Relaxed structures from a DFT study of CH3CH2CHCH2 adsorbed on Ru(10-15)

They can include metastable forms and reference structures, such as a clean host or a free molecule. Learned potentials proposed many of the starting structures, and made any amorphous part.

A slab (C4H8Ru80), relaxed in rev-vdW-DF2 with the first 40 atoms held:
92
Lattice="12.5651 0 0 -1.1695 10.7792 0 0 0 25" pbc="T T F"
Ru 6.883 0.747 6
Ru 6.591 3.442 6
Ru 6.299 6.136 6
Ru 6.006 8.831 6
Ru 0.308 0.034 6.134
Ru 0.016 2.728 6.134
Ru -0.276 5.423 6.134
Ru -0.569 8.118 6.134
Ru 4.544 1.856 6.803
Ru 4.252 4.551 6.803
Ru 3.96 7.246 6.803
Ru 3.667 9.941 6.803
Ru 10.535 1.143 6.937
Ru 10.242 3.838 6.937
Ru 9.95 6.533 6.937
Ru 9.657 9.227 6.937
Ru 2.498 0.271 7.607
Ru 2.205 2.966 7.607
Ru 1.913 5.661 7.607
Ru 1.621 8.355 7.607
Ru 8.196 2.252 7.741
Ru 7.903 4.947 7.741
Ru 7.611 7.642 7.741
Ru 7.318 10.337 7.741
Ru 0.159 1.381 8.411
Ru -0.134 4.075 8.411
Ru -0.426 6.77 8.411
Ru -0.718 9.465 8.411
Ru 6.149 0.667 8.544
Ru 5.857 3.362 8.544
Ru 5.564 6.057 8.544
Ru 5.272 8.752 8.544
Ru 10.385 2.49 9.214
Ru 10.092 5.185 9.214
Ru 9.8 7.88 9.214
Ru 9.508 10.574 9.214
Ru 3.81 1.777 9.348
Ru 3.518 4.471 9.348
Ru 3.225 7.166 9.348
Ru 2.933 9.861 9.348
Ru 8.347 0.907 10.011
Ru 8.055 3.602 10.012
Ru 7.757 6.295 10.014
Ru 7.468 8.992 10.014
Ru 1.769 0.192 10.113
Ru 1.473 2.885 10.111
Ru 1.176 5.58 10.108
Ru 0.89 8.277 10.11
Ru 5.998 2.016 10.791
Ru 5.707 4.714 10.792
Ru 5.415 7.411 10.77
Ru 5.127 10.098 10.796
Ru 11.968 1.3 10.934
Ru 11.674 3.992 10.934
Ru 11.383 6.688 10.934
Ru 11.09 9.383 10.935
Ru 3.329 5.808 11.614
Ru 3.064 8.498 11.647
Ru 3.929 0.423 11.656
Ru 9.631 2.408 11.743
Ru 3.636 3.122 11.65
Ru 9.33 5.106 11.746
Ru 9.035 7.796 11.746
Ru 8.746 10.489 11.746
Ru 1.581 1.534 12.325
Ru 1.281 4.225 12.322
Ru 0.999 6.924 12.317
Ru 0.696 9.615 12.324
Ru 7.546 0.829 12.469
Ru 7.25 3.522 12.47
Ru 6.971 6.224 12.463
Ru 6.676 8.909 12.471
Ru 11.888 2.653 13.079
Ru 11.597 5.35 13.079
Ru 11.305 8.041 13.08
Ru 11.013 10.737 13.079
Ru 5.323 1.953 13.223
Ru 4.451 10.045 13.249
Ru 5.017 4.602 13.261
Ru 4.679 7.311 13.292
H 3.19 9.853 14.925
C 4.57 5.958 15.07
H 5.393 5.242 15.326
H 3.565 5.571 15.284
C 4.812 7.345 15.421
H 5.84 7.61 15.704
H 4.803 10.018 15.789
H 2.745 7.724 15.897
C 3.77 9.629 15.862
C 3.741 8.129 16.149
H 3.254 10.225 16.631
H 3.876 7.969 17.236

A slab (C4H8Ru80), relaxed in rev-vdW-DF2 with the first 40 atoms held:
92
Lattice="12.5651 0 0 -1.1695 10.7792 0 0 0 25" pbc="T T F"
Ru 6.883 0.747 6
Ru 6.591 3.442 6
Ru 6.299 6.136 6
Ru 6.006 8.831 6
Ru 0.308 0.034 6.134
Ru 0.016 2.728 6.134
Ru -0.276 5.423 6.134
Ru -0.569 8.118 6.134
Ru 4.544 1.856 6.803
Ru 4.252 4.551 6.803
Ru 3.96 7.246 6.803
Ru 3.667 9.941 6.803
Ru 10.535 1.143 6.937
Ru 10.242 3.838 6.937
Ru 9.95 6.533 6.937
Ru 9.657 9.227 6.937
Ru 2.498 0.271 7.607
Ru 2.205 2.966 7.607
Ru 1.913 5.661 7.607
Ru 1.621 8.355 7.607
Ru 8.196 2.252 7.741
Ru 7.903 4.947 7.741
Ru 7.611 7.642 7.741
Ru 7.318 10.337 7.741
Ru 0.159 1.381 8.411
Ru -0.134 4.075 8.411
Ru -0.426 6.77 8.411
Ru -0.718 9.465 8.411
Ru 6.149 0.667 8.544
Ru 5.857 3.362 8.544
Ru 5.564 6.057 8.544
Ru 5.272 8.752 8.544
Ru 10.385 2.49 9.214
Ru 10.092 5.185 9.214
Ru 9.8 7.88 9.214
Ru 9.508 10.574 9.214
Ru 3.81 1.777 9.348
Ru 3.518 4.471 9.348
Ru 3.225 7.166 9.348
Ru 2.933 9.861 9.348
Ru 8.348 0.908 10.008
Ru 8.057 3.603 10.011
Ru 7.762 6.295 10.006
Ru 7.47 8.99 10.008
Ru 1.764 0.187 10.118
Ru 1.476 2.888 10.111
Ru 1.181 5.582 10.119
Ru 0.888 8.278 10.122
Ru 6.005 2.014 10.795
Ru 5.711 4.711 10.793
Ru 5.417 7.405 10.795
Ru 5.126 10.1 10.794
Ru 11.679 3.991 10.933
Ru 11.389 6.681 10.938
Ru 11.108 9.386 10.936
Ru 11.972 1.302 10.954
Ru 3.927 0.425 11.645
Ru 3.642 3.126 11.642
Ru 3.34 5.817 11.645
Ru 3.049 8.509 11.648
Ru 9.633 2.407 11.726
Ru 9.334 5.104 11.737
Ru 9.037 7.799 11.728
Ru 8.754 10.485 11.721
Ru 1.619 1.549 12.318
Ru 1.287 4.218 12.323
Ru 0.987 6.916 12.329
Ru 0.696 9.63 12.335
Ru 7.551 0.819 12.472
Ru 7.256 3.515 12.472
Ru 6.967 6.212 12.47
Ru 6.672 8.904 12.471
Ru 11.911 2.661 13.122
Ru 11.598 5.321 13.08
Ru 11.266 8.035 13.098
Ru 11.062 10.74 13.147
Ru 5.324 1.942 13.229
Ru 5.031 4.638 13.231
Ru 4.738 7.33 13.231
Ru 4.447 10.027 13.229
H 9.122 10.592 14.945
C 11.916 1.254 14.969
H 11.154 2.089 14.984
H 9.815 8.018 15.129
H 11.679 8.029 15.051
C 10.205 10.702 15.1
H 0.253 1.488 15.542
C 10.751 8.268 15.662
C 10.797 9.732 16.101
H -0.726 10.017 16.324
H 10.843 7.563 16.501
H 10.236 9.835 17.049

A slab (C4H8Ru80), relaxed in rev-vdW-DF2 with the first 40 atoms held:
92
Lattice="12.5651 0 0 -1.1695 10.7792 0 0 0 25" pbc="T T F"
Ru 6.883 0.747 6
Ru 6.591 3.442 6
Ru 6.299 6.136 6
Ru 6.006 8.831 6
Ru 0.308 0.034 6.134
Ru 0.016 2.728 6.134
Ru -0.276 5.423 6.134
Ru -0.569 8.118 6.134
Ru 4.544 1.856 6.803
Ru 4.252 4.551 6.803
Ru 3.96 7.246 6.803
Ru 3.667 9.941 6.803
Ru 10.535 1.143 6.937
Ru 10.242 3.838 6.937
Ru 9.95 6.533 6.937
Ru 9.657 9.227 6.937
Ru 2.498 0.271 7.607
Ru 2.205 2.966 7.607
Ru 1.913 5.661 7.607
Ru 1.621 8.355 7.607
Ru 8.196 2.252 7.741
Ru 7.903 4.947 7.741
Ru 7.611 7.642 7.741
Ru 7.318 10.337 7.741
Ru 0.159 1.381 8.411
Ru -0.134 4.075 8.411
Ru -0.426 6.77 8.411
Ru -0.718 9.465 8.411
Ru 6.149 0.667 8.544
Ru 5.857 3.362 8.544
Ru 5.564 6.057 8.544
Ru 5.272 8.752 8.544
Ru 10.385 2.49 9.214
Ru 10.092 5.185 9.214
Ru 9.8 7.88 9.214
Ru 9.508 10.574 9.214
Ru 3.81 1.777 9.348
Ru 3.518 4.471 9.348
Ru 3.225 7.166 9.348
Ru 2.933 9.861 9.348
Ru 8.343 0.906 10.013
Ru 8.056 3.603 10.014
Ru 7.764 6.298 10.009
Ru 7.469 8.991 10.013
Ru 1.761 0.19 10.108
Ru 1.474 2.889 10.11
Ru 1.185 5.581 10.113
Ru 0.889 8.275 10.111
Ru 5.998 2.022 10.779
Ru 5.711 4.708 10.79
Ru 5.415 7.407 10.793
Ru 5.123 10.101 10.793
Ru 11.967 1.298 10.934
Ru 11.676 3.994 10.934
Ru 11.385 6.689 10.934
Ru 11.091 9.382 10.934
Ru 3.911 0.416 11.608
Ru 3.646 3.107 11.649
Ru 3.053 8.511 11.649
Ru 9.622 2.405 11.744
Ru 9.335 5.102 11.745
Ru 3.344 5.815 11.662
Ru 9.045 7.799 11.743
Ru 8.745 10.495 11.745
Ru 1.582 1.531 12.315
Ru 1.282 4.228 12.325
Ru 0.998 6.922 12.325
Ru 0.697 9.616 12.322
Ru 7.568 0.83 12.457
Ru 7.268 3.528 12.469
Ru 6.966 6.216 12.468
Ru 6.667 8.913 12.472
Ru 11.889 2.652 13.08
Ru 11.597 5.348 13.079
Ru 11.303 8.042 13.078
Ru 11.012 10.739 13.079
Ru 5.037 4.653 13.226
Ru 4.74 7.331 13.228
Ru 5.278 1.944 13.284
Ru 4.423 9.999 13.26
C 5.228 0.616 15.061
H 3.099 3.036 15.089
H 4.796 10.556 15.237
H 4.205 0.356 15.359
C 5.725 1.934 15.387
H 6.813 2.017 15.505
H 5.315 3.934 16.018
C 3.428 2.868 16.129
C 4.95 2.913 16.249
H 3.018 1.899 16.453
H 2.969 3.647 16.754
H 5.238 2.738 17.305

A slab (C4H8Ru80), relaxed in rev-vdW-DF2 with the first 40 atoms held:
92
Lattice="12.5651 0 0 -1.1695 10.7792 0 0 0 25" pbc="T T F"
Ru 6.883 0.747 6
Ru 6.591 3.442 6
Ru 6.299 6.136 6
Ru 6.006 8.831 6
Ru 0.308 0.034 6.134
Ru 0.016 2.728 6.134
Ru -0.276 5.423 6.134
Ru -0.569 8.118 6.134
Ru 4.544 1.856 6.803
Ru 4.252 4.551 6.803
Ru 3.96 7.246 6.803
Ru 3.667 9.941 6.803
Ru 10.535 1.143 6.937
Ru 10.242 3.838 6.937
Ru 9.95 6.533 6.937
Ru 9.657 9.227 6.937
Ru 2.498 0.271 7.607
Ru 2.205 2.966 7.607
Ru 1.913 5.661 7.607
Ru 1.621 8.355 7.607
Ru 8.196 2.252 7.741
Ru 7.903 4.947 7.741
Ru 7.611 7.642 7.741
Ru 7.318 10.337 7.741
Ru 0.159 1.381 8.411
Ru -0.134 4.075 8.411
Ru -0.426 6.77 8.411
Ru -0.718 9.465 8.411
Ru 6.149 0.667 8.544
Ru 5.857 3.362 8.544
Ru 5.564 6.057 8.544
Ru 5.272 8.752 8.544
Ru 10.385 2.49 9.214
Ru 10.092 5.185 9.214
Ru 9.8 7.88 9.214
Ru 9.508 10.574 9.214
Ru 3.81 1.777 9.348
Ru 3.518 4.471 9.348
Ru 3.225 7.166 9.348
Ru 2.933 9.861 9.348
Ru 8.347 0.907 10.007
Ru 8.057 3.601 10.012
Ru 7.763 6.297 10.01
Ru 7.471 8.988 10.009
Ru 1.768 0.196 10.115
Ru 1.47 2.888 10.117
Ru 1.18 5.582 10.118
Ru 0.89 8.276 10.117
Ru 6.004 2.017 10.795
Ru 5.711 4.711 10.795
Ru 5.418 7.405 10.795
Ru 5.125 10.101 10.796
Ru 11.973 1.277 10.926
Ru 11.689 3.996 10.943
Ru 11.386 6.693 10.949
Ru 11.093 9.38 10.939
Ru 3.928 0.426 11.645
Ru 3.633 3.12 11.649
Ru 3.341 5.816 11.646
Ru 3.053 8.511 11.643
Ru 9.637 2.409 11.722
Ru 9.339 5.101 11.726
Ru 9.043 7.802 11.737
Ru 8.751 10.494 11.719
Ru 1.587 1.548 12.323
Ru 1.293 4.228 12.327
Ru 0.99 6.93 12.33
Ru 0.702 9.62 12.324
Ru 7.55 0.822 12.471
Ru 7.26 3.517 12.473
Ru 6.967 6.21 12.472
Ru 6.672 8.907 12.471
Ru 11.899 2.665 13.138
Ru 11.601 5.353 13.118
Ru 11.315 8.068 13.088
Ru 11.036 10.731 13.12
Ru 5.326 1.943 13.23
Ru 5.032 4.636 13.23
Ru 4.738 7.331 13.23
Ru 4.447 10.026 13.23
H 10.217 5.194 14.598
C 11.494 1.256 14.885
H 10.468 0.884 14.986
H 12.281 0.529 15.219
C 11.724 2.632 15.265
H 9.636 3.098 15.514
H 0.162 2.877 15.641
C 10.743 4.957 15.574
H 11.8 5.292 15.574
C 10.614 3.463 15.873
H 10.206 5.596 16.291
H 10.624 3.312 16.97

A slab (C4H8Ru80), relaxed in rev-vdW-DF2 with the first 40 atoms held:
92
Lattice="12.5651 0 0 -1.1695 10.7792 0 0 0 25" pbc="T T F"
Ru 6.883 0.747 6
Ru 6.591 3.442 6
Ru 6.299 6.136 6
Ru 6.006 8.831 6
Ru 0.308 0.034 6.134
Ru 0.016 2.728 6.134
Ru -0.276 5.423 6.134
Ru -0.569 8.118 6.134
Ru 4.544 1.856 6.803
Ru 4.252 4.551 6.803
Ru 3.96 7.246 6.803
Ru 3.667 9.941 6.803
Ru 10.535 1.143 6.937
Ru 10.242 3.838 6.937
Ru 9.95 6.533 6.937
Ru 9.657 9.227 6.937
Ru 2.498 0.271 7.607
Ru 2.205 2.966 7.607
Ru 1.913 5.661 7.607
Ru 1.621 8.355 7.607
Ru 8.196 2.252 7.741
Ru 7.903 4.947 7.741
Ru 7.611 7.642 7.741
Ru 7.318 10.337 7.741
Ru 0.159 1.381 8.411
Ru -0.134 4.075 8.411
Ru -0.426 6.77 8.411
Ru -0.718 9.465 8.411
Ru 6.149 0.667 8.544
Ru 5.857 3.362 8.544
Ru 5.564 6.057 8.544
Ru 5.272 8.752 8.544
Ru 10.385 2.49 9.214
Ru 10.092 5.185 9.214
Ru 9.8 7.88 9.214
Ru 9.508 10.574 9.214
Ru 3.81 1.777 9.348
Ru 3.518 4.471 9.348
Ru 3.225 7.166 9.348
Ru 2.933 9.861 9.348
Ru 8.348 0.905 10.006
Ru 8.06 3.598 10.016
Ru 7.759 6.296 10.016
Ru 7.47 8.989 10.011
Ru 1.769 0.191 10.112
Ru 1.476 2.883 10.111
Ru 1.176 5.581 10.108
Ru 0.888 8.277 10.11
Ru 6.001 2.015 10.791
Ru 5.705 4.703 10.787
Ru 5.416 7.403 10.793
Ru 5.124 10.098 10.793
Ru 11.969 1.3 10.934
Ru 11.678 3.992 10.934
Ru 11.382 6.689 10.932
Ru 11.093 9.385 10.933
Ru 3.322 5.822 11.608
Ru 3.051 8.513 11.644
Ru 3.927 0.428 11.661
Ru 9.633 2.405 11.741
Ru 3.64 3.136 11.65
Ru 9.336 5.108 11.735
Ru 9.038 7.797 11.748
Ru 8.753 10.492 11.743
Ru 1.578 1.534 12.326
Ru 1.292 4.232 12.316
Ru 0.987 6.924 12.322
Ru 0.703 9.619 12.324
Ru 7.551 0.81 12.464
Ru 7.276 3.499 12.474
Ru 6.987 6.211 12.461
Ru 6.67 8.898 12.47
Ru 11.891 2.658 13.08
Ru 11.596 5.348 13.079
Ru 11.299 8.044 13.078
Ru 11.01 10.738 13.079
Ru 5.322 1.922 13.226
Ru 4.444 10.029 13.227
Ru 5.004 4.625 13.288
Ru 4.699 7.362 13.255
H 8.078 3.585 14.612
C 4.669 5.928 15.036
H 7.41 5.989 15.017
H 5.081 6.974 15.222
C 5.598 4.864 15.352
H 3.628 5.836 15.366
C 7.981 3.995 15.645
C 7.037 5.186 15.691
H 5.181 4.022 15.921
H 9 4.273 15.954
H 7.628 3.168 16.28
H 7.062 5.622 16.71
